Relaxed structures from a DFT study of cyclo[C(C(C)(CH3))CHCC(C)CHCH] adsorbed on Ru(10-11)

They can include metastable forms and reference structures, such as a clean host or a free molecule. Learned potentials proposed many of the starting structures, and made any amorphous part.

A slab (C10H6Ru96), relaxed in rev-vdW-DF2 with the first 48 atoms held:
112
Lattice="12.7002 0 0 -2.2867 12.4927 0 0 0 22.5" pbc="T T F"
Ru -0.196 1.928 6
Ru 6.154 1.928 6
Ru 1.54 4.01 6
Ru 7.89 4.01 6
Ru 3.275 6.092 6
Ru 9.625 6.092 6
Ru -1.339 8.174 6
Ru 5.011 8.174 6
Ru 0.396 10.256 6
Ru 6.746 10.256 6
Ru 2.132 12.338 6
Ru 8.482 12.338 6
Ru 2.401 1.528 6.343
Ru 8.751 1.528 6.343
Ru 4.136 3.61 6.343
Ru 10.486 3.61 6.343
Ru -0.478 5.692 6.343
Ru 5.872 5.692 6.343
Ru 1.257 7.774 6.343
Ru 7.607 7.774 6.343
Ru 2.993 9.856 6.343
Ru 9.343 9.856 6.343
Ru -1.622 11.938 6.343
Ru 4.728 11.938 6.343
Ru 4.419 1.61 8.058
Ru 10.769 1.61 8.058
Ru -0.196 3.692 8.058
Ru 6.154 3.692 8.058
Ru 1.54 5.774 8.058
Ru 7.89 5.774 8.058
Ru 3.275 7.856 8.058
Ru 9.625 7.856 8.058
Ru -1.339 9.939 8.058
Ru 5.011 9.939 8.058
Ru 0.396 12.021 8.058
Ru 6.746 12.021 8.058
Ru 0.665 1.21 8.401
Ru 7.015 1.21 8.401
Ru 2.401 3.292 8.401
Ru 8.751 3.292 8.401
Ru 4.136 5.374 8.401
Ru 10.486 5.374 8.401
Ru -0.478 7.456 8.401
Ru 5.872 7.456 8.401
Ru 1.257 9.539 8.401
Ru 7.607 9.539 8.401
Ru 2.993 11.621 8.401
Ru 9.343 11.621 8.401
Ru 10.766 3.376 10.138
Ru 7.868 7.552 10.119
Ru 3.309 9.637 10.132
Ru 9.608 9.633 10.145
Ru -1.356 11.705 10.138
Ru 5.023 11.713 10.126
Ru 2.666 1.299 10.155
Ru 9.031 1.309 10.152
Ru 4.405 3.387 10.154
Ru -0.206 5.453 10.164
Ru 6.138 5.46 10.15
Ru 1.536 7.523 10.159
Ru 5.267 0.901 10.48
Ru 11.638 0.891 10.482
Ru 0.645 2.99 10.48
Ru 7.005 2.978 10.482
Ru 2.387 5.053 10.475
Ru 8.745 5.063 10.478
Ru 4.114 7.159 10.481
Ru 10.483 7.151 10.476
Ru -0.502 9.218 10.486
Ru 5.883 9.243 10.456
Ru 1.252 11.323 10.477
Ru 7.61 11.315 10.484
Ru 0.979 0.913 12.149
Ru 7.326 0.969 12.138
Ru 2.691 3.042 12.146
Ru 9.06 3.042 12.146
Ru 6.15 7.194 12.136
Ru 1.567 9.313 12.051
Ru 7.888 9.291 12.13
Ru 9.657 11.362 12.135
Ru 4.417 5.131 12.152
Ru 10.771 5.155 12.245
Ru -0.18 7.192 12.178
Ru 3.337 11.421 12.2
Ru 3.537 0.614 12.424
Ru 9.901 0.599 12.423
Ru 5.258 2.653 12.432
Ru 11.632 2.678 12.421
Ru 0.684 4.686 12.437
Ru 6.979 4.721 12.425
Ru 8.639 6.729 12.432
Ru 5.932 11.028 12.42
Ru 2.445 6.835 12.524
Ru 4.215 8.908 12.46
Ru 10.495 8.829 12.554
Ru -0.444 10.977 12.629
C 10.377 6.872 13.421
C 2.942 10.01 13.545
C 1.496 8.074 13.944
C 1.75 9.494 14.172
C 0.181 7.563 14.252
C 10.457 7.86 14.484
C -0.939 8.498 14.466
C 0.656 10.4 14.582
C -0.668 9.904 14.718
H 0.101 6.597 14.762
H 0.932 11.351 15.042
H 8.423 7.75 15.199
H -1.426 10.506 15.223
C 9.413 8.086 15.539
H 9.344 9.151 15.807
H 9.679 7.524 16.451

A slab (C10H6Ru96), relaxed in rev-vdW-DF2 with the first 48 atoms held:
112
Lattice="12.7002 0 0 -2.2867 12.4927 0 0 0 22.5" pbc="T T F"
Ru -0.196 1.928 6
Ru 6.154 1.928 6
Ru 1.54 4.01 6
Ru 7.89 4.01 6
Ru 3.275 6.092 6
Ru 9.625 6.092 6
Ru -1.339 8.174 6
Ru 5.011 8.174 6
Ru 0.396 10.256 6
Ru 6.746 10.256 6
Ru 2.132 12.338 6
Ru 8.482 12.338 6
Ru 2.401 1.528 6.343
Ru 8.751 1.528 6.343
Ru 4.136 3.61 6.343
Ru 10.486 3.61 6.343
Ru -0.478 5.692 6.343
Ru 5.872 5.692 6.343
Ru 1.257 7.774 6.343
Ru 7.607 7.774 6.343
Ru 2.993 9.856 6.343
Ru 9.343 9.856 6.343
Ru -1.622 11.938 6.343
Ru 4.728 11.938 6.343
Ru 4.419 1.61 8.058
Ru 10.769 1.61 8.058
Ru -0.196 3.692 8.058
Ru 6.154 3.692 8.058
Ru 1.54 5.774 8.058
Ru 7.89 5.774 8.058
Ru 3.275 7.856 8.058
Ru 9.625 7.856 8.058
Ru -1.339 9.939 8.058
Ru 5.011 9.939 8.058
Ru 0.396 12.021 8.058
Ru 6.746 12.021 8.058
Ru 0.665 1.21 8.401
Ru 7.015 1.21 8.401
Ru 2.401 3.292 8.401
Ru 8.751 3.292 8.401
Ru 4.136 5.374 8.401
Ru 10.486 5.374 8.401
Ru -0.478 7.456 8.401
Ru 5.872 7.456 8.401
Ru 1.257 9.539 8.401
Ru 7.607 9.539 8.401
Ru 2.993 11.621 8.401
Ru 9.343 11.621 8.401
Ru 9.034 1.292 10.14
Ru 10.748 3.388 10.147
Ru -0.214 5.475 10.119
Ru 6.146 5.467 10.147
Ru 1.523 7.547 10.145
Ru 7.883 7.552 10.149
Ru 3.256 9.62 10.121
Ru 9.624 9.628 10.148
Ru 2.68 1.301 10.155
Ru 4.41 3.377 10.169
Ru -1.345 11.722 10.159
Ru 5.01 11.698 10.166
Ru 5.269 0.903 10.453
Ru 11.622 0.906 10.483
Ru 0.665 2.977 10.485
Ru 7.005 2.972 10.485
Ru 2.413 5.069 10.469
Ru 8.728 5.057 10.475
Ru 4.125 7.136 10.487
Ru 10.475 7.149 10.473
Ru -0.484 9.241 10.48
Ru 5.855 9.222 10.475
Ru 1.261 11.318 10.503
Ru 7.603 11.307 10.472
Ru 9.044 3.033 12.14
Ru 10.748 5.138 12.145
Ru -0.209 7.228 12.13
Ru 6.169 7.229 12.14
Ru 1.542 9.296 12.142
Ru 7.922 9.291 12.137
Ru 9.644 11.372 12.143
Ru 7.335 0.897 12.197
Ru 0.953 0.957 12.155
Ru 2.654 3.086 12.206
Ru 4.497 5.136 12.221
Ru 3.325 11.367 12.182
Ru 9.888 0.574 12.426
Ru 11.6 2.668 12.417
Ru 0.548 4.725 12.438
Ru 7.085 4.789 12.417
Ru 8.745 6.852 12.428
Ru 4.109 8.91 12.409
Ru 10.478 8.918 12.431
Ru 5.905 10.942 12.44
Ru -0.498 10.997 12.433
Ru 3.558 0.543 12.498
Ru 5.382 2.612 12.474
Ru 2.413 6.842 12.479
C 2.332 4.968 13.317
C 5.496 0.643 13.375
C 4.397 4.062 13.999
C 2.978 4.074 14.259
C 5.151 3.009 14.579
C 4.875 0.59 14.683
H 6.216 3.079 14.829
H 2.626 10.936 14.922
C 4.397 1.871 15.12
C 2.409 3.228 15.272
C 2.486 11.844 15.524
H 1.371 3.38 15.578
C 3.125 2.125 15.704
H 1.514 11.777 16.035
H 2.623 1.352 16.291
H 3.269 11.868 16.303

A slab (C10H6Ru96), relaxed in rev-vdW-DF2 with the first 48 atoms held:
112
Lattice="12.7002 0 0 -2.2867 12.4927 0 0 0 22.5" pbc="T T F"
Ru -0.196 1.928 6
Ru 6.154 1.928 6
Ru 1.54 4.01 6
Ru 7.89 4.01 6
Ru 3.275 6.092 6
Ru 9.625 6.092 6
Ru -1.339 8.174 6
Ru 5.011 8.174 6
Ru 0.396 10.256 6
Ru 6.746 10.256 6
Ru 2.132 12.338 6
Ru 8.482 12.338 6
Ru 2.401 1.528 6.343
Ru 8.751 1.528 6.343
Ru 4.136 3.61 6.343
Ru 10.486 3.61 6.343
Ru -0.478 5.692 6.343
Ru 5.872 5.692 6.343
Ru 1.257 7.774 6.343
Ru 7.607 7.774 6.343
Ru 2.993 9.856 6.343
Ru 9.343 9.856 6.343
Ru -1.622 11.938 6.343
Ru 4.728 11.938 6.343
Ru 4.419 1.61 8.058
Ru 10.769 1.61 8.058
Ru -0.196 3.692 8.058
Ru 6.154 3.692 8.058
Ru 1.54 5.774 8.058
Ru 7.89 5.774 8.058
Ru 3.275 7.856 8.058
Ru 9.625 7.856 8.058
Ru -1.339 9.939 8.058
Ru 5.011 9.939 8.058
Ru 0.396 12.021 8.058
Ru 6.746 12.021 8.058
Ru 0.665 1.21 8.401
Ru 7.015 1.21 8.401
Ru 2.401 3.292 8.401
Ru 8.751 3.292 8.401
Ru 4.136 5.374 8.401
Ru 10.486 5.374 8.401
Ru -0.478 7.456 8.401
Ru 5.872 7.456 8.401
Ru 1.257 9.539 8.401
Ru 7.607 9.539 8.401
Ru 2.993 11.621 8.401
Ru 9.343 11.621 8.401
Ru 9.01 1.309 10.137
Ru 10.766 3.382 10.15
Ru -0.203 5.46 10.145
Ru 6.155 5.456 10.126
Ru 3.264 9.63 10.128
Ru 9.646 9.637 10.116
Ru 4.995 11.709 10.129
Ru 2.669 1.299 10.161
Ru 4.409 3.382 10.153
Ru 7.886 7.519 10.155
Ru 1.544 7.55 10.178
Ru -1.361 11.715 10.174
Ru 8.737 5.037 10.445
Ru 5.85 9.225 10.442
Ru 5.264 0.899 10.485
Ru 11.624 0.88 10.51
Ru 0.659 2.987 10.483
Ru 6.999 2.984 10.484
Ru 2.394 5.068 10.482
Ru 10.472 7.139 10.479
Ru 4.133 7.166 10.492
Ru -0.483 9.238 10.456
Ru 1.249 11.294 10.492
Ru 7.634 11.304 10.47
Ru 7.302 0.961 12.143
Ru 2.701 3.046 12.147
Ru 9.039 3.055 12.139
Ru 4.441 5.128 12.137
Ru 10.759 5.125 12.145
Ru 7.903 9.292 12.07
Ru 3.285 11.381 12.144
Ru 0.976 1.003 12.163
Ru -0.134 7.211 12.199
Ru 6.133 7.251 12.201
Ru 1.576 9.259 12.231
Ru 9.593 11.389 12.255
Ru 3.545 0.592 12.43
Ru 9.843 0.615 12.402
Ru 5.27 2.677 12.432
Ru 11.616 2.676 12.429
Ru 0.646 4.749 12.423
Ru 6.994 4.769 12.411
Ru 2.431 6.792 12.444
Ru 10.543 8.855 12.449
Ru 5.85 11.007 12.444
Ru 8.709 6.764 12.517
Ru 4.16 8.914 12.521
Ru -0.433 11.016 12.482
C -0.231 9.109 13.364
C 6.264 9.056 13.366
C 8.559 8.131 14.033
C 7.555 9.192 14.136
C 8.099 10.53 14.421
C 9.928 8.365 14.494
C 10.454 9.703 14.509
C -0.75 9.906 14.451
C 9.497 10.808 14.503
H 7.393 11.334 14.664
H 10.52 7.527 14.865
H 9.815 11.772 14.912
H 1.085 10.568 15.359
C 0.024 10.448 15.62
H -0.368 11.422 15.95
H -0.049 9.75 16.474
